Relaxed structures from a DFT study of an N vacancy in a stack of orthorhombic Hf0.5Zr0.5O2 between TiN(111) electrodes with 5.6 more O per nm²

They can include metastable forms and reference structures, such as a clean host or a free molecule. Learned potentials proposed many of the starting structures, and made any amorphous part.

A periodic cell (Hf36N59O162Ti80Zr36), relaxed in r2SCAN:
373
Lattice="15.1531 0 0 0 10.5307 0 -0.4786 1.3889 25.1728" pbc="T T T"
Ti 1.729 2.496 0.026
Ti 7.705 2.513 0.018
Ti 4.678 2.571 0.02
Ti 9.193 5.086 0.036
Ti 6.174 5.183 -0.001
Ti 12.304 5.231 0.017
Ti 1.706 7.778 0.041
Ti 4.668 7.837 0.013
Ti 7.745 7.786 0.008
Ti 10.733 7.808 0.019
Ti 9.206 10.344 0.041
Ti 3.178 10.359 0.045
Ti 3.209 5.12 0.071
N 13.779 0.837 1.047
N 12.258 3.448 1.005
N 1.675 0.768 1.128
N 4.701 0.787 1.114
N 7.708 0.771 1.131
N 10.726 0.766 1.104
N 0.191 3.434 1.076
N 6.203 3.426 1.12
N 1.655 6.017 1.109
N 7.707 6.04 1.129
N 10.76 6.011 1.075
N 4.698 6.064 1.14
N 13.79 6.079 1.132
N 0.138 8.697 1.063
N 6.21 8.691 1.11
N 12.284 8.716 1.079
N 3.201 3.394 1.172
N 9.198 3.367 1.165
N 9.229 8.634 1.159
N 3.187 8.656 1.169
Ti 13.795 4.309 2.246
Ti 0.127 1.648 2.289
Ti 3.176 1.65 2.306
Ti 9.236 1.646 2.305
Ti 6.209 1.671 2.309
Ti 12.283 1.683 2.253
Ti 1.672 4.29 2.298
Ti 4.711 4.283 2.334
Ti 7.698 4.277 2.324
Ti 10.736 4.271 2.276
Ti 0.139 6.929 2.306
Ti 3.184 6.937 2.328
Ti 6.21 6.934 2.311
Ti 9.239 6.919 2.308
Ti 12.279 6.945 2.294
Ti 7.717 9.543 2.321
Ti 1.679 9.566 2.306
Ti 4.691 9.555 2.324
Ti 10.738 9.555 2.286
Ti 13.791 9.604 2.265
N 10.755 2.538 3.532
N 1.656 2.551 3.541
N 13.786 2.557 3.508
N 0.144 5.184 3.527
N 12.27 5.18 3.517
N 1.651 7.822 3.54
N 10.758 7.801 3.543
N 13.777 7.819 3.523
N 0.153 10.441 3.53
N 12.274 10.458 3.51
N 4.696 2.525 3.568
N 7.72 2.518 3.576
N 3.178 5.177 3.558
N 6.205 5.152 3.574
N 9.231 5.153 3.553
N 4.712 7.792 3.574
N 7.725 7.785 3.575
N 3.17 10.432 3.566
N 6.202 10.418 3.566
N 9.228 10.418 3.562
Ti 1.645 0.855 4.727
Ti 3.23 8.645 4.737
Ti 0.085 8.664 4.712
Ti 4.69 0.771 4.809
Ti 7.7 0.751 4.822
Ti 10.752 0.787 4.783
Ti 13.805 0.789 4.769
Ti 0.136 3.433 4.769
Ti 3.173 3.421 4.809
Ti 6.214 3.362 4.845
Ti 9.244 3.42 4.801
Ti 12.283 3.429 4.76
Ti 4.701 6.035 4.805
Ti 7.705 6.021 4.824
Ti 10.742 6.042 4.784
Ti 1.653 6.087 4.788
Ti 13.791 6.05 4.784
Ti 6.221 8.642 4.84
Ti 9.243 8.677 4.803
Ti 12.282 8.702 4.758
N 12.282 1.69 5.94
N 10.752 4.319 5.934
N 10.769 9.593 5.936
N 6.188 1.606 6.026
N 9.25 1.643 5.983
N 0.151 1.673 5.969
N 3.172 1.67 5.951
N 7.728 4.237 6.046
N 1.651 4.316 5.955
N 4.674 4.272 6.003
N 13.779 4.31 5.98
N 0.157 6.942 5.963
N 6.19 6.883 6.039
N 9.254 6.905 5.979
N 3.161 6.967 5.952
N 12.284 6.96 5.961
N 4.668 9.542 5.989
N 7.722 9.508 6.047
N 13.788 9.592 5.958
Ti 1.697 2.548 7.043
Ti 10.788 2.597 7.035
Ti 12.207 5.194 7.029
Ti 10.778 7.867 7.038
Ti 13.824 7.858 7.045
Ti 12.243 10.473 7.025
Ti 7.723 2.429 7.11
Ti 4.654 2.522 7.098
Ti 13.793 2.551 7.056
Ti 6.191 5.106 7.104
Ti 0.166 5.203 7.058
Ti 3.135 5.245 7.051
Ti 9.264 5.172 7.092
Ti 7.744 7.704 7.114
Ti 4.637 7.81 7.087
Ti 1.66 7.921 7.08
Ti 0.204 10.42 7.101
Ti 6.174 10.375 7.106
Ti 9.27 10.427 7.091
Ti 3.1 10.469 7.087
O 10.761 0.856 8.265
O 3.16 3.497 8.281
O 12.307 3.487 8.327
O 1.637 6.127 8.329
O 10.753 6.141 8.282
O 3.175 8.748 8.301
O 12.327 8.766 8.295
O 1.655 0.848 8.36
O 4.57 0.635 8.535
O 7.557 0.621 8.525
O 13.971 0.807 8.518
O 6.355 3.231 8.527
O 9.367 3.263 8.521
O -0.027 3.433 8.527
O 4.557 5.9 8.527
O 7.551 5.879 8.512
O 13.993 6.071 8.538
O 6.364 8.515 8.535
O 9.372 8.524 8.517
O -0.011 8.705 8.536
Hf 0.467 1.774 9.778
Hf 13.468 4.414 9.779
Hf 0.472 7.034 9.785
Hf 13.47 9.673 9.768
Hf 5.873 1.553 9.896
Hf 8.038 4.184 9.869
Hf 5.853 6.818 9.889
Hf 8.018 9.454 9.85
Hf 10.618 1.944 9.995
Hf 3.301 4.576 10.019
Hf 10.584 7.189 10.026
Hf 3.308 9.853 10.023
O 12.083 5.784 10.611
O 12.092 11.074 10.62
O 1.843 3.177 10.653
O 9.248 5.737 10.718
O 1.845 8.446 10.657
O 9.311 11.061 10.747
O 4.602 3.13 10.78
O 4.615 8.408 10.79
O 12.021 8.52 10.814
O 1.911 0.633 10.883
O 7.22 2.588 10.941
O 12.024 3.25 10.853
O 6.649 5.188 10.893
O 1.905 5.892 10.87
O 7.222 7.825 10.935
O 6.709 10.484 10.95
O 14.515 3.186 11.139
O 14.574 11.073 11.137
O 14.566 5.817 11.161
O 14.508 8.444 11.152
O 9.437 8.629 11.19
O 4.448 0.668 11.265
O 9.486 3.291 11.251
O 4.429 5.937 11.259
Zr 13.05 1.906 12.14
Zr 3.072 2.112 12.095
Zr 10.861 4.687 12.086
Zr 3.077 7.382 12.097
Zr 10.857 10.007 12.052
Zr 0.897 4.552 12.177
Zr 13.045 7.198 12.154
Zr 0.901 9.818 12.171
O 10.664 6.805 12.263
Zr 8.445 1.68 12.409
Zr 5.47 4.329 12.419
Zr 8.46 7.012 12.414
Zr 5.455 9.613 12.447
O 1.651 3.061 13.444
O 11.827 3.192 13.4
O 12.404 5.632 13.372
O 2.126 5.848 13.439
O 7.081 5.763 13.413
O 6.898 8.39 13.436
O 11.906 8.532 13.412
O 12.297 10.976 13.413
O 6.872 3.119 13.458
O 1.649 8.333 13.45
O 7.028 11.02 13.46
O 2.11 11.106 13.454
O 4.317 2.66 13.698
O 4.333 7.931 13.699
O 9.608 10.531 13.661
O 9.663 5.198 13.764
O 14.197 2.434 13.884
O -0.189 5.056 13.938
O 14.201 7.692 13.883
O -0.237 10.351 13.891
O 9.218 2.566 14.073
O 4.713 5.238 14.092
O 9.208 7.862 14.122
O 4.685 10.509 14.117
Hf 10.912 1.594 14.61
Hf 10.936 6.864 14.562
Hf 0.717 1.56 14.712
Hf 5.823 1.632 14.741
Hf 3.028 4.237 14.659
Hf 8.103 4.241 14.719
Hf 13.257 4.178 14.666
Hf 0.724 6.825 14.707
Hf 5.85 6.886 14.721
Hf 3.014 9.498 14.675
Hf 8.098 9.531 14.728
Hf 13.25 9.484 14.685
O 12.196 5.6 15.848
O 11.856 2.956 15.9
O 11.847 8.225 15.895
O 12.193 10.856 15.92
O 1.75 2.948 15.963
O 6.788 2.997 16.006
O 2.1 5.584 15.974
O 7.136 5.626 15.966
O 1.753 8.209 15.973
O 6.796 8.266 15.991
O 2.083 10.846 15.989
O 7.129 10.9 15.988
O 9.834 6.348 16.334
O 9.817 1.065 16.364
O 4.122 3.702 16.402
O 4.118 8.97 16.413
O 14.248 8.95 16.438
O -0.299 1.031 16.456
O 4.781 1.122 16.518
O 9.148 3.73 16.465
O 14.229 3.679 16.455
O -0.283 6.305 16.455
O 4.79 6.39 16.489
O 9.141 9.025 16.485
Zr 8.196 1.948 17.247
Zr 13.196 1.926 17.215
Zr 10.833 4.593 17.154
Zr 8.224 7.206 17.241
Zr 13.206 7.21 17.18
Zr 10.818 9.847 17.217
Zr 3.111 1.955 17.288
Zr 0.728 4.565 17.262
Zr 5.75 4.59 17.268
Zr 3.126 7.213 17.277
Zr 0.723 9.832 17.299
Zr 5.751 9.849 17.266
O 12.193 5.854 18.412
O 11.826 3.219 18.457
O 7.135 5.904 18.523
O 11.851 8.482 18.46
O 12.184 11.125 18.522
O 7.141 11.156 18.535
O 1.757 3.263 18.576
O 6.809 3.274 18.579
O 2.081 5.886 18.566
O 1.774 8.526 18.586
O 6.795 8.532 18.582
O 2.07 11.165 18.585
O 14.252 2.531 18.933
O 9.78 5.199 18.863
O 14.252 7.839 18.926
O 9.197 2.548 18.977
O 4.149 2.589 19.023
O -0.317 5.191 18.975
O 4.712 5.205 18.988
O 9.211 7.829 18.96
O 4.161 7.851 19.012
O -0.31 10.447 19.029
O 9.792 10.45 18.957
O 4.721 10.471 18.997
Hf 13.157 4.267 19.696
Hf 10.892 6.899 19.716
Hf 0.698 1.669 19.822
Hf 5.814 1.668 19.775
Hf 10.844 1.659 19.766
Hf 3.088 4.296 19.843
Hf 8.21 4.304 19.79
Hf 0.691 6.922 19.775
Hf 5.818 6.929 19.779
Hf 3.128 9.547 19.845
Hf 8.171 9.541 19.801
Hf 13.164 9.519 19.758
O 12.162 5.593 20.926
O 11.838 2.972 21.033
O 11.813 8.249 21.019
O 7.098 5.573 21.073
O 7.106 10.849 21.08
O 12.196 10.924 21.128
O 1.699 2.975 21.169
O 6.761 2.978 21.183
O 2.065 5.62 21.164
O 1.681 8.247 21.183
O 6.798 8.21 21.202
O 2.117 10.869 21.172
O 14.207 3.63 21.34
O 9.699 6.237 21.276
O 9.224 3.615 21.436
O -0.355 6.338 21.411
O 4.722 6.281 21.412
O 14.158 8.96 21.421
O 9.728 11.515 21.392
O 4.746 11.555 21.425
O 4.118 3.641 21.544
O 9.21 8.876 21.469
O -0.312 11.542 21.52
O 4.129 8.873 21.551
Zr 8.193 1.921 22.239
Zr 10.815 9.809 22.219
Zr 3.147 1.921 22.267
Zr 13.268 2.053 22.338
Zr 10.84 4.669 22.29
Zr 3.128 7.104 22.315
Zr 8.22 7.085 22.283
Zr 0.599 9.793 22.264
Zr 0.457 4.688 22.364
Zr 5.69 4.674 22.389
Zr 5.688 9.917 22.396
Zr 13.258 7.249 22.518
O 11.694 6.258 23.308
O 14.055 5.465 23.616
O 11.837 3.183 23.727
O 7.014 5.819 23.749
O 11.848 8.781 23.705
O -0.293 3.004 23.818
O 9.55 5.296 23.786
O -0.253 8.385 23.81
O 7.17 11.001 23.778
O 5.719 3.186 23.904
O 1.452 5.689 23.908
O 4.219 5.697 23.86
O 5.718 8.465 23.926
O 1.223 10.898 23.926
O 4.222 10.943 23.861
O 13.318 11.153 23.882
O 8.654 2.838 23.994
O 2.73 2.96 23.981
O 8.719 8.177 23.976
O 2.716 8.265 23.973
O 10.22 10.887 23.956
Ti 13.389 3.99 25.084
Ti -0.369 6.623 25.102
Ti 13.301 9.176 25.099
Ti -0.296 11.878 25.142
Ti 10.18 3.895 25.167
Ti 5.719 11.832 25.164
Ti 11.765 11.855 25.15
